Relaxed point defects in MgHfNa2Te4 (P2/m)

Each is one defect in a periodic cell, named by the atoms that it adds and removes. Nearby atoms may have rearranged, and its site needn't be the most stable one. Unless it was free, the lattice is the bulk crystal's, which may come from another functional.

One Te vacancy (Hf6Mg6Na12Te23, charge +2), relaxed in r2SCAN+rVV10:
47
Lattice="7.3285 -8.387 0.0114 2.4279 8.387 -7.3777 4.9005 8.387 7.3891" pbc="T T T"
Te 3.668 6.425 -5.753
Te 7.258 4.234 -5.694
Na 8.606 2.091 -3.757
Na 8.55 -2.155 -3.656
Na 4.78 4.264 -3.71
Na 8.556 6.347 -3.682
Na 4.972 8.249 -3.559
Na 4.898 12.568 -3.646
Te 6.255 2.102 -1.779
Te 5.993 -1.942 -1.683
Te 13.342 6.21 -1.678
Te 9.819 -0.031 -1.644
Te 9.817 4.174 -1.644
Te 6.088 6.208 -1.578
Te 9.839 8.404 -1.626
Te 6.062 10.449 -1.614
Te 2.446 0.103 -1.517
Te 2.457 4.112 -1.534
Hf 4.06 2.109 -0.277
Mg 7.16 -3.942 -0.155
Mg 14.493 8.199 -0.144
Hf 3.674 -2.098 0.023
Hf 11.004 2.097 0.006
Hf 3.716 6.31 -0.005
Hf 10.98 6.279 0.039
Mg 7.321 8.382 0.022
Hf 10.927 10.48 0.048
Mg 7.322 12.61 0.009
Mg 7.378 -0.065 0.113
Mg 7.381 4.178 0.097
Te 8.582 -2.233 1.649
Te 4.778 0.103 1.648
Te 8.608 2.064 1.648
Te 4.768 4.104 1.643
Te 8.587 6.291 1.646
Te 12.169 4.186 1.668
Te 4.824 8.364 1.676
Te 12.173 8.385 1.684
Te 8.568 10.526 1.651
Na 9.662 8.42 3.648
Na 9.78 0.007 3.717
Na 6.138 2.121 3.725
Na 9.807 4.166 3.724
Na 6.13 6.288 3.706
Na 6.093 10.477 3.705
Te 7.412 4.223 5.756
Te 11.024 2.132 5.927

One Hf vacancy (Hf5Mg6Na12Te24, charge -4), relaxed in r2SCAN+rVV10:
47
Lattice="7.3285 -8.387 0.0114 2.4279 8.387 -7.3777 4.9005 8.387 7.3891" pbc="T T T"
Te 7.216 4.162 -5.767
Te 3.688 6.227 -5.731
Na 4.872 8.452 -3.776
Na 8.544 2.095 -3.681
Na 8.524 6.206 -3.715
Na 8.555 -2.021 -3.647
Na 4.876 0.045 -3.59
Na 4.88 4.129 -3.599
Te 2.443 -0.12 -1.709
Te 6.231 2.092 -1.73
Te 2.449 4.323 -1.699
Te 9.796 8.367 -1.663
Te 6.06 -2.17 -1.612
Te 9.865 0.024 -1.599
Te 9.859 4.2 -1.63
Te 13.391 6.305 -1.588
Te 6.066 6.35 -1.642
Te 6.075 10.514 -1.616
Mg 7.199 4.141 -0.052
Hf 3.656 -1.952 -0.016
Mg 7.212 0.062 -0.041
Hf 10.978 2.065 0.025
Hf 3.666 6.137 0.017
Hf 10.991 6.287 0.012
Mg 7.315 8.389 0.008
Hf 11.003 10.509 0
Mg 7.34 12.579 0.006
Mg 7.44 -4.256 0.056
Mg 0.127 0.05 0.056
Te 8.591 -2.027 1.628
Te 8.591 6.273 1.613
Te 8.581 10.453 1.631
Te 8.425 -6.286 1.743
Te 4.875 -0.139 1.7
Te 8.617 2.125 1.656
Te 12.187 4.207 1.688
Te 4.88 4.302 1.71
Te 4.858 8.441 1.664
Te 12.124 8.375 1.656
Na 6.032 2.084 3.575
Na 2.449 4.15 3.598
Na 9.782 -0.01 3.695
Na 9.772 4.2 3.713
Na 6.111 6.283 3.691
Na 6.191 10.487 3.815
Te 7.369 4.135 5.73
Te 10.937 2.064 5.751

One interstitial Te atom (Hf6Mg6Na12Te25, charge -2), relaxed in r2SCAN+rVV10:
49
Lattice="7.3285 -8.387 0.0114 2.4279 8.387 -7.3777 4.9005 8.387 7.3891" pbc="T T T"
Te 3.718 6.234 -5.845
Te 7.259 4.179 -5.713
Na 8.459 -2.155 -3.756
Na 4.759 4.115 -3.799
Na 4.77 8.421 -3.834
Na 11.962 4.285 -3.686
Na 8.495 6.346 -3.74
Na 5.009 0.253 -3.635
Na 8.569 2.186 -3.606
Te 5.842 6.304 -1.953
Te 5.971 10.56 -1.837
Te 2.523 -0.08 -1.726
Te 9.775 -0.026 -1.687
Te 2.442 4.249 -1.655
Te 13.371 6.292 -1.661
Te 6.111 -2.106 -1.579
Te 6.019 2.125 -1.644
Te 9.65 4.387 -1.558
Te 9.754 8.317 -1.513
Mg 7.15 8.57 -0.281
Hf 10.844 2.115 -0.156
Hf 3.53 2.157 -0.106
Mg 7.078 4.224 -0.08
Mg 7.419 12.519 -0.129
Mg 7.319 -4.205 0.023
Hf 3.722 -2.071 -0.021
Mg 7.328 0.038 0.012
Hf 11.123 6.24 0.135
Hf 3.9 6.367 0.149
Hf 11.052 10.385 0.093
Te 8.423 2.266 1.538
Te 12.41 4.056 1.514
Te 6.688 6.509 1.469
Te 8.598 -2.066 1.585
Te 4.803 0.008 1.612
Te 1.173 2.054 1.576
Te 8.578 10.394 1.571
Te 4.563 3.954 1.72
Te 12.379 8.474 1.678
Te 4.412 8.768 1.734
Te 9.534 6.207 2.266
Na 6.155 2.05 3.698
Na 10.017 3.78 3.711
Na 6.194 10.426 3.716
Na 9.529 -0.02 3.757
Na 6.028 6.015 4.181
Te 7.549 4.07 5.74
Te 11.003 1.995 5.786
Mg 4.97 8.328 7.322

One interstitial Mg atom (Hf6Mg7Na12Te24, charge +2), relaxed in r2SCAN+rVV10:
49
Lattice="7.3285 -8.387 0.0114 2.4279 8.387 -7.3777 4.9005 8.387 7.3891" pbc="T T T"
Te 3.671 6.268 -5.829
Te 7.256 4.188 -5.684
Na 8.542 -2.111 -3.689
Na 4.986 0.021 -3.671
Na 8.471 2.085 -3.694
Na 4.832 4.216 -3.701
Na 8.543 6.304 -3.685
Na 4.841 8.329 -3.732
Na 4.74 12.044 -3.576
Te 2.549 -0.004 -1.677
Te 9.783 0.045 -1.675
Te 2.453 4.181 -1.662
Te 9.805 4.205 -1.661
Te 13.422 6.241 -1.694
Te 6.09 -2.077 -1.583
Te 6.033 2.168 -1.59
Te 6.084 6.31 -1.633
Te 9.796 8.379 -1.617
Te 6.077 10.379 -1.518
Hf 3.663 6.307 -0.271
Mg 7.291 -4.201 0.021
Hf 3.682 -2.134 0.022
Mg 7.272 0.081 -0.018
Hf 3.632 2.036 0.003
Hf 10.942 2.169 0.01
Mg 7.326 4.227 -0.013
Hf 10.959 6.306 0.024
Mg 7.413 12.492 -0.018
Mg 7.373 8.374 0.091
Hf 11.005 10.461 0.057
Te 8.539 -2.061 1.605
Te 1.231 2.059 1.574
Te 8.553 2.178 1.592
Te 12.21 4.199 1.605
Te 8.642 6.275 1.618
Te 12.23 8.336 1.613
Te 4.824 0.007 1.674
Te 4.81 4.245 1.667
Te 4.798 8.365 1.68
Te 8.631 10.45 1.685
Mg 3.503 6.298 2.981
Na 6.061 2.105 3.724
Na 9.896 4.213 3.721
Na 6.111 10.478 3.688
Na 9.565 0.502 3.783
Na 6.561 6.248 3.758
Te 7.455 4.135 5.732
Te 11.002 2.109 5.81
Mg 4.959 8.371 7.298

One interstitial Hf atom (Hf7Mg6Na12Te24, charge +4), loosely relaxed in r2SCAN+rVV10:
49
Lattice="7.3285 -8.387 0.0114 2.4279 8.387 -7.3777 4.9005 8.387 7.3891" pbc="T T T"
Te 3.699 6.345 -5.788
Te 7.259 4.21 -5.746
Na 4.824 4.287 -3.805
Na 8.529 -2.005 -3.741
Na 8.515 2.155 -3.703
Na 8.543 6.238 -3.626
Na 4.981 8.279 -3.601
Na 5.116 12.377 -3.212
Te 5.984 -1.917 -1.746
Te 2.433 -0.01 -1.687
Te 9.814 0.076 -1.69
Te 6.078 2.236 -1.742
Te 9.881 4.187 -1.656
Te 2.468 4.219 -1.595
Te 6.143 6.202 -1.624
Te 13.383 6.247 -1.6
Te 9.797 8.343 -1.61
Te 6.136 10.319 -1.483
Mg 6.813 -4.101 -0.373
Hf 3.901 1.746 -0.16
Hf 3.901 6.667 -0.159
Mg 7.266 0.157 -0.148
Mg 14.537 8.285 -0.078
Hf 3.605 -2.207 -0.04
Mg 7.558 4.158 0.028
Hf 10.924 10.445 0.005
Mg 7.337 12.568 0.023
Hf 11.042 2.218 0.06
Hf 11.01 6.323 0.06
Mg 7.408 8.352 0.166
Hf 2.305 4.204 1.064
Te 8.483 -1.875 1.641
Te 8.604 2.035 1.618
Te 4.891 -0.069 1.654
Te 1.273 1.864 1.725
Te 4.916 4.182 1.66
Te 12.19 4.213 1.713
Te 8.601 6.252 1.671
Te 12.163 8.425 1.668
Te 8.606 10.532 1.673
Te 4.831 8.414 1.75
Na 9.708 8.443 3.616
Na 6.161 2.005 3.747
Na 9.776 4.164 3.687
Na 6.128 6.293 3.736
Na 6.1 10.492 3.685
Na 9.774 -0.021 3.802
Te 10.927 2.018 5.725
Te 7.383 4.17 5.696

Te in place of one Na atom (Hf6Mg6Na11Te25, charge +1), loosely relaxed in r2SCAN+rVV10:
48
Lattice="7.3285 -8.387 0.0114 2.4279 8.387 -7.3777 4.9005 8.387 7.3891" pbc="T T T"
Mg 2.477 8.396 -7.327
Te 7.296 4.189 -5.741
Te 3.887 6.377 -5.714
Na 8.706 -2.08 -3.727
Na 8.706 2.075 -3.743
Na 4.835 4.137 -3.726
Te 4.887 8.38 -3.688
Na 8.374 6.326 -3.631
Te 6.153 -2.097 -1.765
Te 2.519 0.003 -1.685
Te 6.17 2.161 -1.73
Te 5.854 6.355 -1.669
Te 9.828 8.391 -1.667
Te 5.872 10.403 -1.662
Te 2.446 4.176 -1.593
Te 9.794 4.204 -1.624
Te 13.444 6.28 -1.525
Te 9.652 0.004 -1.436
Hf 3.867 -2.071 -0.143
Hf 3.838 2.081 -0.139
Mg 7.277 -4.152 -0.028
Mg 7.329 0.003 0.007
Hf 10.96 6.3 0.017
Mg 7.286 8.385 -0.045
Hf 11.028 10.477 0.015
Mg 7.329 12.575 0.007
Mg 7.391 4.147 0.051
Hf 3.484 6.311 0.149
Hf 10.8 2.077 0.157
Te 5.008 0.005 1.449
Te 4.887 4.227 1.589
Te 12.181 4.184 1.645
Te 8.561 6.313 1.593
Te 8.548 10.494 1.556
Te 8.493 -2.155 1.746
Te 1.471 2.04 1.675
Te 4.817 8.385 1.684
Te 12.163 8.387 1.692
Te 8.513 2.101 1.778
Na 9.812 -0.033 3.741
Na 5.958 2.096 3.737
Na 9.783 4.193 3.706
Na 2.506 4.258 3.718
Na 6.123 6.285 3.699
Na 9.759 8.429 3.66
Na 6.108 10.49 3.7
Te 10.999 2.077 5.813
Te 7.384 4.206 5.762

Te in place of one Na atom (Hf6Mg6Na11Te25, charge +3), loosely relaxed in r2SCAN+rVV10:
48
Lattice="7.3285 -8.387 0.0114 2.4279 8.387 -7.3777 4.9005 8.387 7.3891" pbc="T T T"
Mg 9.714 0.044 -7.308
Te 7.239 4.204 -5.684
Te 3.706 6.358 -5.612
Na 4.809 4.042 -3.682
Na 8.636 6.292 -3.72
Te 4.879 8.39 -3.688
Na 8.449 -2.131 -3.638
Na 8.455 2.115 -3.65
Te 6.02 6.287 -1.779
Te 6.056 10.417 -1.764
Te 9.943 -0.016 -1.721
Te 9.85 4.197 -1.68
Te 9.874 8.402 -1.695
Te 6.004 -1.986 -1.584
Te 2.436 -0.001 -1.594
Te 2.428 4.186 -1.6
Te 6.074 2.072 -1.534
Te 13.462 6.284 -1.514
Hf 3.613 2.123 -0.066
Mg 7.377 8.349 -0.053
Mg 7.196 -4.081 -0.039
Hf 3.655 -2.146 -0.02
Mg 7.327 0 0.007
Hf 11.012 2.152 0.028
Hf 10.963 6.326 -0.023
Mg 7.328 12.575 0.006
Mg 7.469 4.081 0.059
Hf 3.716 6.267 0.074
Hf 11.026 10.456 0.055
Te 8.591 -2.067 1.548
Te 8.53 10.489 1.546
Te 8.66 1.983 1.599
Te 4.904 4.214 1.601
Te 12.189 4.188 1.627
Te 8.577 6.26 1.583
Te 4.9 8.39 1.594
Te 4.725 0.017 1.732
Te 12.114 8.378 1.722
Te 1.307 2.103 1.78
Na 9.9 -0.043 3.719
Na 6.217 2.146 3.653
Na 9.782 4.193 3.705
Na 2.526 4.343 3.682
Na 6.119 6.316 3.694
Na 9.671 8.43 3.683
Na 6.106 10.472 3.697
Te 10.983 2.131 5.823
Te 7.371 4.208 5.78

Te in place of one Na atom (Hf6Mg6Na11Te25, charge -1), loosely relaxed in r2SCAN+rVV10:
48
Lattice="7.3285 -8.387 0.0114 2.4279 8.387 -7.3777 4.9005 8.387 7.3891" pbc="T T T"
Te 3.662 6.27 -5.778
Te 7.262 4.214 -5.744
Na 8.52 2.187 -3.771
Na 8.685 6.296 -3.785
Na 8.495 -2.169 -3.749
Na 4.926 0.003 -3.656
Na 4.926 4.221 -3.697
Te 4.368 7.936 -2.509
Te 2.49 0.022 -1.662
Te 9.853 4.149 -1.664
Te 2.494 4.208 -1.748
Te 5.996 -2.095 -1.574
Te 6.432 6.12 -1.592
Te 13.417 6.319 -1.633
Te 9.89 8.379 -1.65
Te 6.311 10.658 -1.61
Te 9.074 0.161 -1.471
Te 6.003 2.121 -1.546
Hf 11.097 1.841 -0.353
Hf 3.646 6.441 -0.312
Mg 7.351 -4.163 -0.004
Hf 3.62 -2.069 0.008
Mg 0.023 0.017 0.001
Hf 11.071 6.216 0.007
Mg 7.463 8.417 0.008
Hf 11.014 10.482 -0.009
Hf 3.622 2.158 0.053
Mg 7.372 12.62 0.075
Mg 7.436 4.02 0.21
Mg 6.957 0.008 0.411
Te 4.884 8.348 1.504
Te 8.639 -2.092 1.571
Te 1.237 2.142 1.607
Te 12.13 4.062 1.565
Te 4.816 4.314 1.553
Te 8.668 6.293 1.634
Te 8.693 2.032 1.689
Te 12.197 8.372 1.652
Te 8.671 10.464 1.675
Te 4.56 0.022 1.826
Na 6.164 2.135 3.602
Na 2.49 4.198 3.649
Na 6.103 10.474 3.632
Na 9.852 -0.033 3.669
Na 9.795 4.178 3.694
Na 6.149 6.288 3.666
Te 7.42 4.181 5.739
Te 10.991 2.103 5.768

Te in place of one Na atom (Hf6Mg6Na11Te25, charge +2, atomic moments summing to 0.6 μB), loosely relaxed in r2SCAN+rVV10:
48
Lattice="7.3285 -8.387 0.0114 2.4279 8.387 -7.3777 4.9005 8.387 7.3891" pbc="T T T"
Mg 9.765 0.028 -7.319
Te 7.271 4.195 -5.716
Te 3.797 6.373 -5.665
Na 8.564 -2.125 -3.696
Na 8.567 2.107 -3.701
Na 4.826 4.097 -3.709
Na 8.513 6.286 -3.659
Te 4.871 8.383 -3.681
Te 6.085 -2.043 -1.681
Te 5.943 6.322 -1.725
Te 9.849 8.396 -1.677
Te 5.967 10.411 -1.713
Te 2.483 0.003 -1.638
Te 9.755 -0.004 -1.568
Te 6.127 2.122 -1.638
Te 2.437 4.17 -1.596
Te 9.821 4.2 -1.649
Te 13.453 6.284 -1.52
Hf 3.777 -2.098 -0.075
Hf 3.741 2.1 -0.097
Mg 7.237 -4.117 -0.043
Mg 7.335 0.003 0.004
Hf 10.963 6.31 -0.002
Mg 7.326 8.367 -0.043
Hf 11.026 10.471 0.029
Mg 7.33 12.576 0.005
Hf 10.889 2.101 0.081
Mg 7.432 4.115 0.061
Hf 3.584 6.298 0.099
Te 4.911 0.011 1.58
Te 4.897 4.231 1.593
Te 12.179 4.173 1.623
Te 8.57 6.29 1.591
Te 4.852 8.388 1.644
Te 8.542 10.491 1.553
Te 8.533 -2.116 1.653
Te 8.585 2.043 1.698
Te 1.389 2.069 1.731
Te 12.14 8.385 1.702
Na 9.843 -0.049 3.731
Na 6.104 2.144 3.706
Na 9.783 4.193 3.705
Na 2.511 4.304 3.703
Na 6.12 6.298 3.701
Na 9.72 8.429 3.678
Na 6.105 10.48 3.695
Te 10.99 2.099 5.814
Te 7.384 4.22 5.779

Te in place of one Mg atom (Hf6Mg5Na12Te25, charge +2), loosely relaxed in r2SCAN+rVV10:
48
Lattice="7.3285 -8.387 0.0114 2.4279 8.387 -7.3777 4.9005 8.387 7.3891" pbc="T T T"
Te 3.714 6.212 -5.77
Te 7.261 4.171 -5.7
Na 8.544 -2.112 -3.677
Na 8.549 2.07 -3.677
Na 8.538 6.287 -3.677
Na 4.897 8.353 -3.655
Na 4.934 4.168 -3.599
Te 6.049 -2.094 -1.665
Te 9.822 4.168 -1.661
Te 9.811 8.38 -1.665
Te 2.524 0.007 -1.584
Te 9.815 -0.011 -1.642
Te 6.072 2.045 -1.636
Te 2.502 4.197 -1.649
Te 6.079 6.284 -1.588
Te 13.354 6.255 -1.606
Te 6.048 10.492 -1.641
Mg 7.349 -4.128 0.033
Mg 7.346 -0.032 0.045
Hf 11.003 2.069 0.043
Hf 3.784 2.169 0.008
Mg 7.33 4.191 0.009
Hf 10.881 6.214 0.006
Hf 3.66 6.315 -0.024
Mg 7.315 8.42 -0.026
Hf 10.864 10.511 -0.034
Mg 7.312 12.516 -0.015
Te 7.325 16.768 0.008
Hf 3.8 -2.125 0.051
Te 1.303 2.13 1.624
Te 8.582 2.101 1.609
Te 12.135 8.379 1.6
Te 8.611 -2.104 1.66
Te 4.848 0.001 1.685
Te 4.84 4.216 1.681
Te 12.156 4.19 1.662
Te 8.592 6.339 1.651
Te 4.847 8.398 1.66
Te 8.609 10.483 1.683
Na 9.729 4.218 3.618
Na 9.767 0.03 3.677
Na 6.121 2.097 3.7
Na 2.452 4.194 3.693
Na 6.104 6.312 3.693
Na 9.779 8.389 3.701
Na 6.112 10.499 3.692
Te 7.402 4.221 5.716
Te 10.951 2.177 5.787

Na in place of one Te atom (Hf6Mg6Na13Te23, charge +3), loosely relaxed in r2SCAN+rVV10:
48
Lattice="7.3285 -8.387 0.0114 2.4279 8.387 -7.3777 4.9005 8.387 7.3891" pbc="T T T"
Te 7.224 4.277 -5.661
Te 3.652 6.53 -5.733
Na 8.629 2.083 -3.743
Na 4.762 4.312 -3.709
Na 8.604 6.351 -3.652
Na 8.539 -2.148 -3.64
Na 4.942 12.51 -3.564
Na 5.052 8.198 -3.475
Te 6.369 2.115 -1.856
Te 5.935 -1.854 -1.741
Te 13.298 6.16 -1.703
Te 9.839 -0.056 -1.619
Te 9.824 4.153 -1.614
Te 9.851 8.423 -1.589
Te 6.077 10.42 -1.576
Te 2.435 0.158 -1.475
Te 2.494 4.088 -1.527
Te 6.127 6.172 -1.54
Hf 4.231 2.105 -0.37
Mg 7.024 -3.754 -0.207
Mg 14.356 8.062 -0.171
Hf 3.66 -2.082 0.034
Hf 11.012 2.091 0.035
Hf 3.762 6.309 -0.007
Mg 7.306 12.628 0.019
Mg 7.415 -0.089 0.134
Mg 7.409 4.13 0.131
Hf 10.94 6.271 0.08
Mg 7.315 8.367 0.064
Hf 10.867 10.495 0.111
Na 1.316 2.189 0.839
Te 4.798 0.122 1.637
Te 4.75 4.055 1.643
Te 8.589 -2.346 1.66
Te 8.624 2.027 1.689
Te 12.17 4.191 1.691
Te 8.567 6.268 1.675
Te 4.814 8.342 1.715
Te 12.127 8.385 1.718
Te 8.531 10.567 1.688
Na 9.591 8.464 3.624
Na 9.764 -0.032 3.737
Na 6.148 2.119 3.748
Na 6.111 6.278 3.72
Na 6.044 10.479 3.734
Na 9.818 4.151 3.758
Te 7.411 4.234 5.777
Te 11.079 2.152 6.08

Na in place of one Hf atom (Hf5Mg6Na13Te24, charge -3), relaxed in r2SCAN+rVV10:
48
Lattice="7.3285 -8.387 0.0114 2.4279 8.387 -7.3777 4.9005 8.387 7.3891" pbc="T T T"
Te 7.218 4.162 -5.762
Te 3.697 6.25 -5.739
Na 4.884 8.447 -3.756
Na 8.542 -1.998 -3.68
Na 8.542 2.099 -3.68
Na 8.545 6.195 -3.676
Na 4.873 0.034 -3.607
Na 4.879 4.141 -3.616
Te 2.419 -0.152 -1.722
Te 6.244 2.093 -1.716
Te 2.419 4.37 -1.729
Te 6.053 -2.148 -1.611
Te 9.873 0.045 -1.601
Te 9.865 4.206 -1.622
Te 6.07 6.337 -1.635
Te 13.38 6.303 -1.583
Te 9.81 8.368 -1.649
Te 6.073 10.51 -1.611
Mg 7.398 -4.231 0.046
Hf 3.662 -1.997 -0.005
Mg 0.078 0.034 0.043
Mg 7.265 0.042 -0.027
Na 3.663 2.101 0
Hf 10.99 2.079 0.029
Mg 7.257 4.163 -0.037
Hf 3.672 6.194 0.013
Hf 10.996 6.292 0.016
Mg 7.325 8.391 0.009
Hf 11.004 10.505 0.002
Mg 7.338 12.583 0.011
Te 8.603 -2.043 1.636
Te 8.61 6.281 1.614
Te 8.589 10.462 1.63
Te 8.419 -6.281 1.738
Te 4.914 -0.171 1.733
Te 8.624 2.122 1.652
Te 12.181 4.216 1.679
Te 4.916 4.341 1.735
Te 4.855 8.444 1.66
Te 12.125 8.374 1.652
Na 6.061 2.077 3.615
Na 2.458 4.162 3.618
Na 9.783 -0.007 3.698
Na 9.781 4.201 3.713
Na 6.116 6.291 3.697
Na 6.176 10.504 3.782
Te 7.378 4.144 5.736
Te 10.94 2.075 5.755

Mg in place of one Te atom (Hf6Mg7Na12Te23, charge +2), loosely relaxed in r2SCAN+rVV10:
48
Lattice="7.3285 -8.387 0.0114 2.4279 8.387 -7.3777 4.9005 8.387 7.3891" pbc="T T T"
Te 3.651 6.429 -5.762
Te 7.209 4.266 -5.634
Na 8.73 2.069 -3.804
Na 4.834 12.379 -3.763
Na 8.544 -2.138 -3.633
Na 4.765 4.299 -3.648
Na 8.6 6.33 -3.628
Na 4.952 8.358 -3.624
Te 6.287 2.112 -1.804
Te 13.269 6.121 -1.763
Te 5.973 -1.938 -1.715
Te 9.843 -0.047 -1.623
Te 9.811 4.161 -1.626
Te 6.086 6.261 -1.591
Te 9.865 8.436 -1.6
Te 6.081 10.44 -1.575
Te 2.434 0.124 -1.477
Te 2.466 4.115 -1.469
Hf 4.131 2.12 -0.188
Mg 14.332 7.992 -0.147
Mg 7.078 -3.788 -0.039
Hf 3.677 -2.082 0.035
Hf 10.996 2.086 0.026
Hf 3.752 6.309 0.018
Mg 7.314 12.601 -0.009
Mg 7.412 -0.041 0.075
Mg 7.383 4.184 0.06
Hf 10.945 6.261 0.061
Mg 7.318 8.393 0.059
Hf 10.885 10.494 0.117
Mg 1.258 2.021 0.879
Te 8.616 -2.18 1.681
Te 4.864 0.051 1.656
Te 8.611 2.077 1.666
Te 4.854 4.154 1.67
Te 12.187 4.194 1.681
Te 8.568 6.288 1.654
Te 4.838 8.378 1.716
Te 12.123 8.354 1.716
Te 8.555 10.554 1.711
Na 9.786 0.021 3.726
Na 6.133 2.11 3.749
Na 9.824 4.163 3.723
Na 6.118 6.297 3.744
Na 9.629 8.437 3.672
Na 6.071 10.503 3.742
Te 7.437 4.207 5.759
Te 11.107 2.135 6.097

Mg in place of one Te atom (Hf6Mg7Na12Te23, charge +4), loosely relaxed in r2SCAN+rVV10:
48
Lattice="7.3285 -8.387 0.0114 2.4279 8.387 -7.3777 4.9005 8.387 7.3891" pbc="T T T"
Te 3.642 6.5 -5.706
Te 7.178 4.251 -5.569
Na 8.756 2.029 -3.784
Na 4.798 4.296 -3.687
Na 8.505 -2.13 -3.589
Na 8.637 6.356 -3.617
Na 4.934 12.424 -3.627
Na 5.05 8.244 -3.502
Te 6.436 2.105 -1.847
Te 5.883 -1.849 -1.716
Te 13.277 6.156 -1.732
Te 9.869 -0.063 -1.592
Te 9.83 4.149 -1.617
Te 6.13 6.183 -1.559
Te 9.877 8.451 -1.576
Te 6.08 10.426 -1.555
Te 2.634 4.092 -1.536
Te 2.499 0.156 -1.432
Hf 4.374 2.092 -0.258
Mg 1.227 2.228 -0.164
Mg 6.836 -3.661 -0.046
Hf 3.827 6.354 0.046
Mg 14.221 7.97 -0.037
Mg 7.31 8.36 0.031
Mg 7.287 12.629 -0.012
Hf 3.644 -2.112 0.128
Mg 7.458 -0.088 0.13
Hf 11.007 2.111 0.057
Mg 7.441 4.15 0.125
Hf 10.913 6.259 0.077
Hf 10.764 10.483 0.215
Te 8.619 -2.385 1.639
Te 4.872 0.073 1.684
Te 8.643 2.035 1.712
Te 4.833 4.086 1.675
Te 12.172 4.221 1.699
Te 8.549 6.302 1.671
Te 8.47 10.572 1.74
Te 4.84 8.365 1.755
Te 12.07 8.383 1.773
Na 9.59 8.487 3.643
Na 9.717 -0.116 3.667
Na 9.782 4.231 3.706
Na 6.102 6.24 3.738
Na 6.011 10.513 3.698
Na 6.15 2.119 3.787
Te 7.435 4.227 5.823
Te 11.025 2.167 6.109

Mg in place of one Te atom (Hf6Mg7Na12Te23, charge +3, atomic moments summing to 0.3 μB), loosely relaxed in r2SCAN+rVV10:
48
Lattice="7.3285 -8.387 0.0114 2.4279 8.387 -7.3777 4.9005 8.387 7.3891" pbc="T T T"
Te 3.642 6.447 -5.739
Te 7.2 4.263 -5.601
Na 8.74 2.049 -3.814
Na 4.757 4.293 -3.652
Na 4.862 12.385 -3.737
Na 8.537 -2.146 -3.626
Na 8.604 6.353 -3.613
Na 4.988 8.293 -3.57
Te 6.353 2.112 -1.832
Te 13.266 6.117 -1.766
Te 5.939 -1.884 -1.718
Te 9.846 -0.059 -1.612
Te 9.815 4.154 -1.631
Te 6.092 6.219 -1.579
Te 9.879 8.445 -1.588
Te 6.075 10.432 -1.574
Te 2.458 0.152 -1.448
Te 2.491 4.083 -1.448
Hf 4.26 2.11 -0.215
Mg 14.271 7.946 -0.104
Mg 6.988 -3.697 -0.042
Hf 10.995 2.1 0.032
Hf 3.78 6.338 0.049
Mg 7.31 8.379 0.041
Mg 7.303 12.606 -0.019
Hf 3.663 -2.102 0.079
Mg 7.432 -0.046 0.11
Mg 7.409 4.17 0.088
Hf 10.934 6.253 0.062
Hf 10.837 10.481 0.167
Mg 1.228 2.106 0.355
Te 8.609 -2.229 1.687
Te 4.866 0.066 1.678
Te 8.631 2.069 1.69
Te 4.854 4.127 1.684
Te 12.181 4.201 1.68
Te 8.558 6.292 1.655
Te 4.842 8.382 1.732
Te 12.101 8.355 1.739
Te 8.524 10.561 1.719
Na 9.777 -0.014 3.72
Na 9.819 4.198 3.721
Na 6.119 6.28 3.744
Na 9.61 8.453 3.652
Na 6.059 10.509 3.737
Na 6.15 2.113 3.759
Te 7.449 4.209 5.787
Te 11.1 2.147 6.13

Mg in place of one Na atom (Hf6Mg7Na11Te24, charge +1), relaxed in r2SCAN+rVV10:
48
Lattice="7.3285 -8.387 0.0114 2.4279 8.387 -7.3777 4.9005 8.387 7.3891" pbc="T T T"
Mg 9.758 0.01 -7.319
Te 7.259 4.185 -5.677
Te 3.734 6.366 -5.629
Na 8.505 -2.132 -3.668
Na 8.506 2.097 -3.663
Na 4.833 4.126 -3.681
Na 8.581 6.299 -3.7
Mg 4.881 8.39 -3.687
Te 6.011 6.339 -1.752
Te 9.879 -0.015 -1.737
Te 9.829 4.205 -1.684
Te 9.846 8.405 -1.673
Te 6.032 10.409 -1.743
Te 6.049 -2.076 -1.576
Te 2.479 0.001 -1.616
Te 6.06 2.078 -1.592
Te 2.447 4.165 -1.608
Te 13.433 6.294 -1.566
Hf 3.679 -2.099 0.024
Mg 7.332 0.001 0.007
Hf 3.657 2.103 -0.002
Hf 10.984 2.108 -0.016
Mg 7.36 4.204 -0.048
Hf 3.67 6.292 0.007
Hf 10.976 6.304 -0.017
Mg 7.335 8.38 -0.044
Hf 11.009 10.476 0.041
Mg 7.332 12.581 0.005
Mg 7.303 -4.198 0.064
Te 8.606 -2.072 1.607
Te 8.617 2.08 1.588
Te 4.884 4.236 1.61
Te 12.183 4.173 1.621
Te 8.578 6.278 1.595
Te 4.854 8.392 1.619
Te 8.559 10.482 1.592
Te 12.147 8.378 1.695
Te 4.783 0.016 1.751
Te 1.315 2.055 1.755
Na 9.829 0.004 3.707
Na 6.161 2.146 3.68
Na 9.783 4.193 3.705
Na 2.5 4.258 3.689
Na 6.118 6.305 3.698
Na 9.743 8.386 3.695
Na 6.105 10.477 3.694
Te 10.978 2.111 5.815
Te 7.384 4.218 5.781
